Relaxed structures: LaSiO

In LaSiO, every La atom was replaced by In, Gd, Dy or Er. Each began in the structure of LaSiO, and the atoms and the lattice relaxed within its symmetry.

LaSiO (R-3m), relaxed in PBEsol (VASP):
{"group": "R-3m", "cell": {"a": 3.938, "c": 26.322}, "sites": [["La", "6c", 0, 0, 0.2252], ["O", "6c", 0, 0, 0.1317], ["Si", "6c", 0, 0, 0.3515]]}

LaSiO (R-3m), relaxed in PBEsol+D3 (SIESTA):
{"group": "R-3m", "cell": {"a": 3.935, "c": 26.146}, "sites": [["La", "6c", 0, 0, 0.2257], ["O", "6c", 0, 0, 0.1317], ["Si", "6c", 0, 0, 0.3517]]}

InSiO (R-3m), unstable to distortion according to a learned potential, relaxed in r2SCAN (VASP):
{"group": "R-3m", "cell": {"a": 3.716, "c": 24.201}, "sites": [["In", "6c", 0, 0, 0.224], ["O", "6c", 0, 0, 0.1298], ["Si", "6c", 0, 0, 0.3521]]}

InSiO (R-3m), unstable to distortion according to a learned potential, relaxed in PBEsol+D3 (SIESTA):
{"group": "R-3m", "cell": {"a": 3.726, "c": 23.772}, "sites": [["In", "6c", 0, 0, 0.2252], ["O", "6c", 0, 0, 0.1292], ["Si", "6c", 0, 0, 0.3532]]}

GdSiO (R-3m), spin-polarized, relaxed in r2SCAN (VASP):
{"group": "R-3m", "cell": {"a": 3.823, "c": 25.33}, "sites": [["Gd", "6c", 0, 0, 0.2245], ["O", "6c", 0, 0, 0.1315], ["Si", "6c", 0, 0, 0.3523]]}
